Relaxed structures: Zr6VTe2

The amount of Br in Zr6VTe2 was varied, by putting it in place of one Te atom in cells of 27 and 18 atoms. In each cell the atoms and the lattice relaxed.

Zr6VTe2 (P-62m), relaxed in r2SCAN (our DFT code):
{"group": "P-62m", "cell": {"a": 7.799, "c": 3.707}, "sites": [["Te", "2d", "1/3", "2/3", 0.5], ["V", "1a", 0, 0, 0], ["Zr", "3f", 0, 0.4051, 0], ["Zr", "3g", 0, 0.7574, 0.5]]}

Zr6VTe2 (P-62m), relaxed in SOGGA (VASP):
{"group": "P-62m", "cell": {"a": 7.72, "c": 3.622}, "sites": [["Te", "2d", "1/3", "2/3", 0.5], ["V", "1a", 0, 0, 0], ["Zr", "3f", 0, 0.404, 0], ["Zr", "3g", 0, 0.7551, 0.5]]}

Zr6VTe2 (P-62m), relaxed in r2SCAN+SOC (our DFT code):
{"group": "P-62m", "cell": {"a": 7.8, "c": 3.706}, "sites": [["Te", "2d", "1/3", "2/3", 0.5], ["V", "1a", 0, 0, 0], ["Zr", "3f", 0, 0.405, 0], ["Zr", "3g", 0, 0.7576, 0.5]]}

Zr6VTe2 (P-62m), relaxed in HSE06 (our DFT code):
{"group": "P-62m", "cell": {"a": 7.763, "c": 3.693}, "sites": [["Te", "2d", "1/3", "2/3", 0.5], ["V", "1a", 0, 0, 0], ["Zr", "3f", 0, 0.4071, 0], ["Zr", "3g", 0, 0.7586, 0.5]]}

Zr6VTe2 (P-62m), relaxed in HSE12 (our DFT code):
{"group": "P-62m", "cell": {"a": 7.754, "c": 3.695}, "sites": [["Te", "2d", "1/3", "2/3", 0.5], ["V", "1a", 0, 0, 0], ["Zr", "3f", 0, 0.4081, 0], ["Zr", "3g", 0, 0.759, 0.5]]}

Br substituting for Te in Zr6VTe2 (P-62m), 16.7% Br, relaxed in r2SCAN (our DFT code):
{"group": "R3", "cell": {"a": 13.476, "c": 11.079}, "sites": [["Br", "3a", 0, 0, 0.1668], ["Te", "3a", 0, 0, 0.4981], ["Te", "3a", 0, 0, 0.8354], ["Te", "9b", 0.0007, 0.3337, 0.4999], ["V", "9b", 0.0005, 0.6677, 0.0001], ["Zr", "9b", 0.0628, 0.1993, 0.3341], ["Zr", "9b", 0.0629, 0.198, 0.6667], ["Zr", "9b", 0.0629, 0.1999, 0.9991], ["Zr", "9b", 0.1613, 0.7469, 0.5001], ["Zr", "9b", 0.1621, 0.7482, 0.1664], ["Zr", "9b", 0.1642, 0.748, 0.8335]]}

Br substituting for Te in Zr6VTe2 (P-62m), 16.7% Br, relaxed in SOGGA (VASP):
{"group": "R3", "cell": {"a": 13.351, "c": 10.795}, "sites": [["Br", "3a", 0, 0, 0.8334], ["Te", "3a", 0, 0, 0.165], ["Te", "3a", 0, 0, 0.5019], ["Te", "9b", 0.0009, 0.3336, 0.1666], ["V", "9b", 0, 0.6675, 0.6668], ["Zr", "9b", 0.0642, 0.2002, 0.6666], ["Zr", "9b", 0.0642, 0.1994, 0.9999], ["Zr", "9b", 0.0645, 0.1988, 0.3333], ["Zr", "9b", 0.1631, 0.7478, 0.1667], ["Zr", "9b", 0.1635, 0.7489, 0.8328], ["Zr", "9b", 0.1659, 0.7485, 0.5005]]}

Br substituting for Te in Zr6VTe2 (P-62m), 16.7% Br, relaxed in r2SCAN+SOC (our DFT code):
{"group": "R3", "cell": {"a": 13.473, "c": 11.082}, "sites": [["Br", "3a", 0, 0, 0.8334], ["Te", "3a", 0, 0, 0.1647], ["Te", "3a", 0, 0, 0.5021], ["Te", "9b", 0.0007, 0.3337, 0.1666], ["V", "9b", 0.0005, 0.6677, 0.6668], ["Zr", "9b", 0.0627, 0.1993, 0.0007], ["Zr", "9b", 0.0627, 0.1979, 0.3334], ["Zr", "9b", 0.0628, 0.1999, 0.6657], ["Zr", "9b", 0.1611, 0.7468, 0.1668], ["Zr", "9b", 0.162, 0.7482, 0.833], ["Zr", "9b", 0.164, 0.7479, 0.5002]]}

Br substituting for Te in Zr6VTe2 (P-62m), 16.7% Br, relaxed in HSE06 (our DFT code):
{"group": "R3", "cell": {"a": 13.398, "c": 11.061}, "sites": [["Br", "3a", 0, 0, 0.1666], ["Te", "3a", 0, 0, 0.4984], ["Te", "3a", 0, 0, 0.8351], ["Te", "9b", 0.0006, 0.3338, 0.4999], ["V", "9b", 0.0003, 0.6656, 0.6668], ["Zr", "9b", 0.061, 0.1985, 0.3342], ["Zr", "9b", 0.061, 0.1989, 0.999], ["Zr", "9b", 0.0611, 0.1973, 0.6666], ["Zr", "9b", 0.1604, 0.7464, 0.5002], ["Zr", "9b", 0.1613, 0.7479, 0.1668], ["Zr", "9b", 0.1632, 0.7476, 0.8331]]}

Br substituting for Te in Zr6VTe2 (P-62m), 16.7% Br, relaxed in HSE12 (our DFT code):
{"group": "R3", "cell": {"a": 13.385, "c": 11.072}, "sites": [["Br", "3a", 0, 0, 0.8334], ["Te", "3a", 0, 0, 0.1651], ["Te", "3a", 0, 0, 0.5014], ["Te", "9b", 0.0001, 0.3328, 0.5], ["V", "9b", 0.0011, 0.6672, 0.3335], ["Zr", "9b", 0.0602, 0.198, 0.6656], ["Zr", "9b", 0.0603, 0.1982, 0.0008], ["Zr", "9b", 0.0612, 0.1976, 0.3333], ["Zr", "9b", 0.1607, 0.7466, 0.1667], ["Zr", "9b", 0.161, 0.748, 0.8328], ["Zr", "9b", 0.1626, 0.7471, 0.5005]]}

Br substituting for Te in Zr6VTe2 (P-62m), 25% Br, relaxed in r2SCAN (our DFT code):
{"group": "P-6", "cell": {"a": 7.785, "c": 7.346}, "sites": [["Br", "1b", 0, 0, 0.5], ["Te", "1a", 0, 0, 0], ["Te", "1c", "1/3", "2/3", 0], ["Te", "1d", "1/3", "2/3", 0.5], ["V", "2i", "2/3", "1/3", 0.2544], ["Zr", "3j", 0.4236, 0.0899, 0], ["Zr", "3k", 0.4198, 0.0878, 0.5], ["Zr", "6l", 0.0726, 0.7365, 0.2497]]}

Br substituting for Te in Zr6VTe2 (P-62m), 25% Br, relaxed in PBEsol (our DFT code):
{"group": "P-6", "cell": {"a": 7.724, "c": 7.195}, "sites": [["Br", "1b", 0, 0, 0.5], ["Te", "1a", 0, 0, 0], ["Te", "1c", "1/3", "2/3", 0], ["Te", "1d", "1/3", "2/3", 0.5], ["V", "2i", "2/3", "1/3", 0.2532], ["Zr", "3j", 0.4218, 0.088, 0], ["Zr", "3k", 0.418, 0.087, 0.5], ["Zr", "6l", 0.0709, 0.7354, 0.2508]]}

Br substituting for Te in Zr6VTe2 (P-62m), 25% Br, relaxed in SOGGA (VASP):
{"group": "P-6", "cell": {"a": 7.701, "c": 7.176}, "sites": [["Br", "1b", 0, 0, 0.5], ["Te", "1a", 0, 0, 0], ["Te", "1c", "1/3", "2/3", 0], ["Te", "1d", "1/3", "2/3", 0.5], ["V", "2i", "2/3", "1/3", 0.2534], ["Zr", "3j", 0.4213, 0.0875, 0], ["Zr", "3k", 0.4173, 0.0864, 0.5], ["Zr", "6l", 0.0707, 0.7365, 0.2511]]}

Br substituting for Te in Zr6VTe2 (P-62m), 25% Br, relaxed in r2SCAN+SOC (our DFT code):
{"group": "P-6", "cell": {"a": 7.788, "c": 7.341}, "sites": [["Br", "1b", 0, 0, 0.5], ["Te", "1a", 0, 0, 0], ["Te", "1c", "1/3", "2/3", 0], ["Te", "1d", "1/3", "2/3", 0.5], ["V", "2i", "2/3", "1/3", 0.2544], ["Zr", "3j", 0.4237, 0.09, 0], ["Zr", "3k", 0.42, 0.0879, 0.5], ["Zr", "6l", 0.0725, 0.7361, 0.2497]]}

Br substituting for Te in Zr6VTe2 (P-62m), 25% Br, relaxed in HSE06 (our DFT code):
{"group": "P-6", "cell": {"a": 7.74, "c": 7.338}, "sites": [["Br", "1b", 0, 0, 0.5], ["Te", "1a", 0, 0, 0], ["Te", "1c", "1/3", "2/3", 0], ["Te", "1d", "1/3", "2/3", 0.5], ["V", "2i", "2/3", "1/3", 0.2532], ["Zr", "3j", 0.4244, 0.0911, 0], ["Zr", "3k", 0.4224, 0.0897, 0.5], ["Zr", "6l", 0.0759, 0.7397, 0.2495]]}

Br substituting for Te in Zr6VTe2 (P-62m), 25% Br, relaxed in HSE12 (our DFT code):
{"group": "P-6", "cell": {"a": 7.723, "c": 7.356}, "sites": [["Br", "1b", 0, 0, 0.5], ["Te", "1a", 0, 0, 0], ["Te", "1c", "1/3", "2/3", 0], ["Te", "1d", "1/3", "2/3", 0.5], ["V", "2i", "2/3", "1/3", 0.2535], ["Zr", "3j", 0.4251, 0.0918, 0], ["Zr", "3k", 0.4228, 0.0901, 0.5], ["Zr", "6l", 0.0773, 0.7417, 0.2494]]}

Br substituting for Te in Zr6VTe2 (P-62m), 25% Br, relaxed in LDA (CP2K):
{"group": "P-6", "cell": {"a": 7.673, "c": 7.148}, "sites": [["Br", "1b", 0, 0, 0.5], ["Te", "1a", 0, 0, 0], ["Te", "1c", "1/3", "2/3", 0], ["Te", "1d", "1/3", "2/3", 0.5], ["V", "2i", "2/3", "1/3", 0.2532], ["Zr", "3j", 0.4226, 0.0887, 0], ["Zr", "3k", 0.4189, 0.088, 0.5], ["Zr", "6l", 0.0699, 0.7351, 0.251]]}
